Relaxed structures from a DFT study of a vacancy of Ti in SrTiO3 (I4/mcm)

They can include metastable forms, forms that only their symmetry keeps from distorting, and reference structures, such as a clean host or a free molecule. Many lattices were held, and may come from another functional. Learned potentials proposed many of the starting structures, and made any amorphous part.

A supercell with the defect (78 O, 26 Sr and 25 Ti atoms, charge -3, net moment 1 μB), relaxed in HSE06:
129
Lattice="11.0356 -5.5178 0 8.2767 8.2767 3.913 -2.7588 2.759 11.7386" pbc="T T T"
Sr 11.034 -2.963 1.838
Sr 2.589 -0.06 1.851
Sr 5.533 2.702 1.919
O 8.317 -2.701 1.972
Sr 8.284 -0.037 1.955
O 5.417 0.052 1.986
O 11.002 0.069 1.976
O 2.852 2.818 1.991
Ti 8.27 -2.809 3.933
O 9.798 -1.464 3.929
O 7.005 -1.204 3.87
O 12.538 -1.244 3.89
Ti 11.055 -0.089 3.879
Ti 5.501 -0.05 3.89
O 1.28 1.516 3.902
O 12.394 1.48 3.89
O 6.789 1.556 3.882
O 17.509 1.555 3.925
Ti 2.74 2.68 3.884
Ti 8.307 2.705 3.889
Ti 13.765 2.8 3.892
O 12.591 4.229 3.908
O 7.076 4.347 3.911
Ti 5.506 5.387 3.872
Ti 10.945 5.511 3.894
O 9.54 -4.221 4.002
O 4.277 -1.465 4.001
O 4.014 1.304 3.991
O 9.544 1.279 3.973
O 15.197 1.3 3.963
O 4.247 4.027 4.007
O 9.841 3.955 3.997
O 15.277 4.073 3.964
O 9.589 6.627 3.964
O 8.225 -2.676 5.812
Sr 16.609 2.775 5.843
Sr 8.264 5.569 5.841
Sr 11.026 -2.793 5.862
Sr 2.755 -0.037 5.864
Sr 8.258 -0.034 5.864
O 11.107 0.027 5.871
Sr 13.795 -0.022 5.852
O 5.578 0.074 5.881
Sr 5.524 2.708 5.876
Sr 11.06 2.713 5.861
O 2.674 2.798 5.902
O 8.208 2.787 5.902
O 13.794 2.762 5.885
O 5.589 5.476 5.93
O 11.143 5.535 5.912
Sr 13.793 5.509 5.866
O 8.214 8.245 6.044
O 6.768 -1.438 7.83
O 9.562 -1.219 7.766
Ti 11.024 -0.06 7.811
Ti 5.504 -0.047 7.827
O 12.553 1.3 7.835
O 9.782 1.539 7.782
O 15.308 1.523 7.817
O 4.247 1.554 7.783
Ti 2.743 2.709 7.813
Ti 8.277 2.694 7.807
Ti 13.805 2.707 7.8
O 4.023 4.29 7.825
O 9.568 4.283 7.798
O 15.072 4.29 7.791
Ti 5.519 5.458 7.795
Ti 11.024 5.47 7.8
Ti 8.259 8.21 7.798
Ti 8.273 -2.817 7.865
O 1.513 1.302 7.918
O 7.03 1.304 7.9
O 6.791 4.045 7.92
O 12.328 4.046 7.866
O 1.26 4.064 7.891
O 9.799 7.008 7.855
O 7.003 6.783 7.97
O 8.301 -2.748 9.623
Sr 2.747 -0.015 9.783
O 5.413 0.076 9.764
O 11.002 0.079 9.767
Sr 5.498 2.733 9.77
Sr 11.034 2.732 9.757
O 2.834 2.812 9.809
O 8.365 2.816 9.811
O 13.843 2.778 9.778
Sr 2.758 5.492 9.753
O 5.453 5.515 9.834
Sr 8.298 5.48 9.779
O 11.029 5.504 9.815
Sr 13.806 5.483 9.784
Sr 5.515 8.234 9.784
Sr 8.295 -0.165 9.856
Sr -0.162 2.718 9.862
O 8.378 8.309 9.856
O 6.924 -1.088 11.685
Ti 11.05 -0.051 11.718
Ti 5.531 -0.04 11.746
O 1.26 1.539 11.708
O 6.764 1.607 11.709
O 12.311 1.595 11.696
Ti 2.73 2.715 11.717
Ti 8.267 2.706 11.716
Ti 13.791 2.71 11.714
O 15.295 4.037 11.707
O 1.554 4.344 11.7
O 7.043 4.328 11.733
Ti 5.522 5.467 11.714
Ti 11.055 5.465 11.73
O 6.793 7.055 11.728
O 12.307 7.067 11.697
Ti 8.268 8.229 11.716
O 7.035 9.793 11.683
O 9.891 -1.365 11.777
O 9.539 1.327 11.807
O 3.982 1.35 11.809
O 4.283 4.064 11.847
O 9.808 4.067 11.802
O 12.575 4.311 11.752
O 4.034 6.815 11.765
O 9.572 6.807 11.791
Sr 11.029 2.742 13.674
O 13.772 2.696 13.703
Sr 8.286 5.499 13.687
O 11.129 5.544 13.715
Sr 13.877 5.548 13.74
O 5.584 5.577 13.736
Sr 5.52 8.341 13.708
O 8.259 8.256 13.714
